Relaxed structures from a DFT study of the Al-terminated θ-CuAl2(110) / 8.2 C atoms per nm² / Al2-terminated θ-CuAl2(110) junction

They can include metastable forms and reference structures, such as a clean host or a free molecule. Learned potentials proposed many of the starting structures, and made any amorphous part.

One of the parted halves (Al32Cu19), relaxed in r2SCAN with the first 21 atoms held:
51
Lattice="8.357 0 0 -4.0471 7.3117 0 0 0 39" pbc="T T F"
Al 3.536 1.273 6.5
Al -0.599 3.71 6.5
Al 3.624 6.147 6.5
Cu 1.425 0.054 7.27
Cu -0.642 1.273 7.27
Cu 5.647 2.492 7.27
Cu 3.58 3.71 7.27
Cu 1.512 4.929 7.27
Cu -0.555 6.147 7.27
Al 5.603 0.054 8.041
Al 1.469 2.492 8.041
Al -2.666 4.929 8.041
Al 0 0 9.392
Al 2.85 0.109 9.392
Al 4.222 2.437 9.392
Al -1.285 2.546 9.392
Al 0.088 4.874 9.392
Al 2.937 4.983 9.392
Al 5.603 0.054 10.744
Al 1.469 2.492 10.744
Al -2.666 4.929 10.744
Cu 1.407 0.043 11.518
Cu -0.649 1.251 11.505
Cu 5.649 2.495 11.495
Cu 3.59 3.735 11.521
Cu 1.54 4.936 11.508
Cu -0.552 6.145 11.464
Al 3.531 1.282 12.132
Al -0.589 3.701 12.134
Al 3.63 6.146 12.412
Al 0.796 1.323 13.637
Al 6.335 1.275 13.643
Al -2.003 6.077 13.568
Al 0.909 6.221 13.553
Al 2.17 3.698 13.674
Al 4.979 3.709 13.66
Al 3.583 1.33 14.732
Al -0.61 3.74 14.731
Al 3.692 6.14 15.175
Cu -0.541 6.223 15.496
Cu 1.504 0.118 15.798
Cu -0.603 1.334 15.773
Cu 3.578 3.682 15.831
Cu 5.646 2.484 15.883
Cu 1.47 4.928 15.855
Al 5.652 0.048 16.28
Al -2.586 4.954 16.381
Al 1.456 2.522 16.479
Cu -0.659 3.626 17.101
Al 3.52 1.143 17.389
Al -0.158 5.83 17.918

One of the parted halves (Al38C5Cu19), relaxed in r2SCAN with the first 27 atoms held:
62
Lattice="8.357 0 0 -4.0471 7.3117 0 0 0 39" pbc="T T F"
Cu 4.21 0.897 26.324
Cu 2.142 2.116 26.324
Cu 0.075 3.334 26.324
Cu -1.992 4.553 26.324
Cu 4.297 5.772 26.324
Cu 2.23 6.99 26.324
Al 6.321 2.116 27.095
Al 2.186 4.553 27.095
Al -1.949 6.99 27.095
Al 0.717 2.061 28.446
Al 3.567 2.17 28.446
Al 4.94 4.499 28.446
Al -0.567 4.607 28.446
Al 0.805 6.936 28.446
Al 3.655 7.045 28.446
Al 6.321 2.116 29.798
Al 2.186 4.553 29.798
Al -1.949 6.99 29.798
Cu 4.21 0.897 30.568
Cu 2.142 2.116 30.568
Cu 0.075 3.334 30.568
Cu -1.992 4.553 30.568
Cu 4.297 5.772 30.568
Cu 2.23 6.99 30.568
Al 0.031 0.897 31.338
Al 4.254 3.334 31.338
Al 0.119 5.772 31.338
Al -2.85 6.482 18.33
Al 2.566 4.118 18.547
C 4.303 5.019 18.551
C 0.099 0.77 18.724
Al -1.05 2.299 18.843
Al 1.93 1.549 19.194
C -1.186 6.925 19.213
C 5.519 1.917 19.523
Al -0.399 5.009 19.464
C 1.525 5.578 19.495
Al 3.294 6.498 19.47
Al 4.695 0.162 19.639
Al 5.153 3.806 19.751
Cu 0.092 0.937 20.844
Al -1.83 6.939 21.211
Al 2.019 4.65 21.329
Al 6.212 2.027 21.438
Cu 2.107 2.118 21.926
Cu 0.008 3.289 22.012
Cu -2.048 4.532 21.951
Cu 4.301 5.859 21.986
Cu 4.16 0.854 22.24
Cu 2.23 7.001 22.17
Al 4.142 3.398 22.728
Al 0.038 5.722 22.843
Al 0.023 0.939 23.152
Al 2.723 0.858 24.233
Al -1.347 3.361 24.173
Al 1.467 3.367 24.158
Al 2.871 5.688 24.209
Al -2.681 5.783 24.162
Al 5.645 0.988 24.259
Al 4.248 3.347 25.501
Al 0.123 5.762 25.54
Al 0.031 0.895 25.753

One of the parted halves (Al39C5Cu19), relaxed in r2SCAN with the first 21 atoms held:
63
Lattice="8.357 0 0 -4.0471 7.3117 0 0 0 39" pbc="T T F"
Al 3.536 1.273 6.5
Al -0.599 3.71 6.5
Al 3.624 6.147 6.5
Cu 1.425 0.054 7.27
Cu -0.642 1.273 7.27
Cu 5.647 2.492 7.27
Cu 3.58 3.71 7.27
Cu 1.512 4.929 7.27
Cu -0.555 6.147 7.27
Al 5.603 0.054 8.041
Al 1.469 2.492 8.041
Al -2.666 4.929 8.041
Al 0 0 9.392
Al 2.85 0.109 9.392
Al 4.222 2.437 9.392
Al -1.285 2.546 9.392
Al 0.088 4.874 9.392
Al 2.937 4.983 9.392
Al 5.603 0.054 10.744
Al 1.469 2.492 10.744
Al -2.666 4.929 10.744
Cu 1.418 0.053 11.504
Cu -0.642 1.256 11.516
Cu 5.64 2.478 11.48
Cu 3.58 3.707 11.499
Cu 1.529 4.939 11.498
Cu -0.551 6.163 11.491
Al -0.589 3.709 12.12
Al 3.53 1.271 12.278
Al 3.624 6.142 12.314
Al 5.025 3.79 13.549
Al 6.306 1.231 13.615
Al 2.15 3.646 13.59
Al -1.938 6.131 13.607
Al 0.872 6.185 13.616
Al 0.771 1.281 13.652
Al -0.506 3.698 14.73
Al 3.554 1.236 14.968
Al 3.525 6.211 15.056
Cu 5.714 2.558 15.61
Cu 3.57 3.673 15.633
Cu 1.433 0.028 15.75
Cu 1.494 4.951 15.803
Cu -0.522 6.136 15.8
Cu -0.629 1.252 15.874
Al -2.663 4.923 16.191
Al 1.555 2.415 16.469
Al 5.491 0.299 16.621
Cu -0.606 3.558 17.105
Al 2.917 4.602 17.779
Al 5.44 2.953 18.099
Al -3.02 6.835 18.137
C 5.084 1.06 18.592
C 4.713 4.829 18.634
Al 0.494 6.508 18.996
Al 7.056 1.162 19.133
Al 3.046 1.297 19.061
C -1.012 3.143 19.139
Al 0.956 3.338 19.213
C 1.771 5.107 19.332
C -1.408 6.733 19.342
Al -1.845 4.889 19.486
Al 3.453 5.869 19.932

One of the parted halves (Al31Cu19), relaxed in r2SCAN with the first 27 atoms held:
50
Lattice="8.357 0 0 -4.0471 7.3117 0 0 0 39" pbc="T T F"
Cu 4.21 0.897 26.324
Cu 2.142 2.116 26.324
Cu 0.075 3.334 26.324
Cu -1.992 4.553 26.324
Cu 4.297 5.772 26.324
Cu 2.23 6.99 26.324
Al 6.321 2.116 27.095
Al 2.186 4.553 27.095
Al -1.949 6.99 27.095
Al 0.717 2.061 28.446
Al 3.567 2.17 28.446
Al 4.94 4.499 28.446
Al -0.567 4.607 28.446
Al 0.805 6.936 28.446
Al 3.655 7.045 28.446
Al 6.321 2.116 29.798
Al 2.186 4.553 29.798
Al -1.949 6.99 29.798
Cu 4.21 0.897 30.568
Cu 2.142 2.116 30.568
Cu 0.075 3.334 30.568
Cu -1.992 4.553 30.568
Cu 4.297 5.772 30.568
Cu 2.23 6.99 30.568
Al 0.031 0.897 31.338
Al 4.254 3.334 31.338
Al 0.119 5.772 31.338
Al 0.153 5.755 20.511
Cu 0.007 0.911 20.911
Al -1.969 6.999 21.413
Al 6.33 2.108 21.628
Al 2.229 4.525 21.562
Cu 0.092 3.354 21.985
Cu 2.22 6.962 21.986
Cu 4.191 0.826 22.06
Cu 2.105 2.072 22.093
Cu -1.941 4.6 22.062
Cu 4.316 5.821 22.093
Al 4.268 3.322 22.749
Al 0.13 5.762 23.115
Al 0.025 0.898 23.199
Al 2.804 0.861 24.213
Al 5.618 0.922 24.199
Al -1.332 3.308 24.199
Al 1.494 3.373 24.203
Al 2.883 5.728 24.204
Al -2.642 5.799 24.213
Al 4.25 3.336 25.497
Al 0.114 5.774 25.688
Al 0.033 0.896 25.765
